Relaxed surfaces of Sb3Zr3Co2Ru (I-4m2)

Miller indices refer to the conventional cell with roughly a = 4.3 Å, c = 18.5 Å. A slab's termination, or an adsorbate's site, needn't be the most stable one. Unless it was free, the lattice is the bulk crystal's, which may come from another functional.

A (001) slab (4 Co, 2 Ru, 6 Sb and 6 Zr atoms), relaxed in RPBE:
18
Lattice="6.2155 0 0 0 6.2155 0 0 0 24.3782" pbc="T T F"
Ru 1.554 1.554 7.77
Sb 6.119 3.202 9.079
Sb 3.204 6.121 9.079
Zr 0.075 0.072 9.178
Zr 3.033 3.035 9.178
Co 4.662 1.554 10.682
Co 1.554 4.662 10.678
Zr 3.098 0 12.189
Sb 6.203 0 12.189
Zr 0.01 3.108 12.189
Sb 3.12 3.108 12.189
Co 1.554 1.554 13.701
Co 4.662 4.662 13.696
Zr 3.033 3.18 15.2
Zr 0.075 6.143 15.2
Sb 3.204 0.095 15.3
Sb 6.119 3.013 15.3
Ru 1.554 4.662 16.608

A (001) slab with C added as an adsorbate (1 C, 4 Co, 2 Ru, 6 Sb and 6 Zr atoms), relaxed in RPBE with the first 11 atoms held:
19
Lattice="6.2155 0 0 0 6.2155 0 0 0 24.3782" pbc="T T F"
Ru 1.554 1.554 6.52
Sb 6.119 3.202 7.829
Sb 3.204 6.121 7.829
Zr 0.075 0.072 7.928
Zr 3.033 3.035 7.928
Co 4.662 1.554 9.432
Co 1.554 4.662 9.428
Zr 3.098 0 10.939
Sb 6.203 0 10.939
Zr 0.01 3.108 10.939
Sb 3.12 3.108 10.939
Co 1.554 1.554 12.462
Co 4.661 4.661 12.456
Sb 0.021 3.13 13.947
Sb 3.087 6.193 13.947
Zr 3.159 3.054 14.05
Zr 6.165 0.053 14.05
C 4.662 1.554 14.833
Ru 1.553 4.662 15.456

A (001) slab with C added as an adsorbate (1 C, 4 Co, 2 Ru, 6 Sb and 6 Zr atoms), relaxed in RPBE with the first 11 atoms held:
19
Lattice="6.2155 0 0 0 6.2155 0 0 0 24.3782" pbc="T T F"
Ru 1.554 1.554 6.52
Sb 6.119 3.202 7.829
Sb 3.204 6.121 7.829
Zr 0.075 0.072 7.928
Zr 3.033 3.035 7.928
Co 4.662 1.554 9.432
Co 1.554 4.662 9.428
Zr 3.098 0 10.939
Sb 6.203 0 10.939
Zr 0.01 3.108 10.939
Sb 3.12 3.108 10.939
Co 1.511 1.531 12.449
Co 4.682 4.702 12.443
Zr 6.094 0.128 13.892
Zr 3.266 2.947 13.978
Sb 0.023 3.15 14.067
Sb 3.071 6.193 14.066
Ru 1.77 4.451 15.634
C 2.937 3.315 16.183

A (001) slab with C added as an adsorbate (1 C, 4 Co, 2 Ru, 6 Sb and 6 Zr atoms), relaxed in RPBE with the first 11 atoms held:
19
Lattice="6.2155 0 0 0 6.2155 0 0 0 24.3782" pbc="T T F"
Ru 1.554 1.554 6.52
Sb 6.119 3.202 7.829
Sb 3.204 6.121 7.829
Zr 0.075 0.072 7.928
Zr 3.033 3.035 7.928
Co 4.662 1.554 9.432
Co 1.554 4.662 9.428
Zr 3.098 0 10.939
Sb 6.203 0 10.939
Zr 0.01 3.108 10.939
Sb 3.12 3.108 10.939
Co 1.554 1.554 12.444
Co 4.662 4.662 12.438
Zr 6.114 0.105 13.948
Zr 3.209 3.002 13.948
Sb 3.132 0.021 14.034
Sb 6.191 3.087 14.034
Ru 1.554 4.662 15.446
C 1.554 4.662 17.115

A (001) slab with CH3 added as an adsorbate (1 C, 4 Co, 3 H, 2 Ru, 6 Sb and 6 Zr atoms), relaxed in RPBE with the first 11 atoms held:
22
Lattice="6.2155 0 0 0 6.2155 0 0 0 24.3782" pbc="T T F"
Ru 1.554 1.554 6.52
Sb 6.119 3.202 7.829
Sb 3.204 6.121 7.829
Zr 0.075 0.072 7.928
Zr 3.033 3.035 7.928
Co 4.662 1.554 9.432
Co 1.554 4.662 9.428
Zr 3.098 0 10.939
Sb 6.203 0 10.939
Zr 0.01 3.108 10.939
Sb 3.12 3.108 10.939
Co 1.542 1.566 12.456
Co 4.673 4.647 12.451
Sb 3.149 0.037 14.031
Sb 6.132 3.024 14.024
Zr 3.05 3.152 13.972
Zr 0.045 6.166 13.976
Ru 1.491 4.62 15.459
C 0.679 3.843 17.223
H 5.809 3.698 17.314
H 1.179 2.902 17.51
H 0.987 4.638 17.938
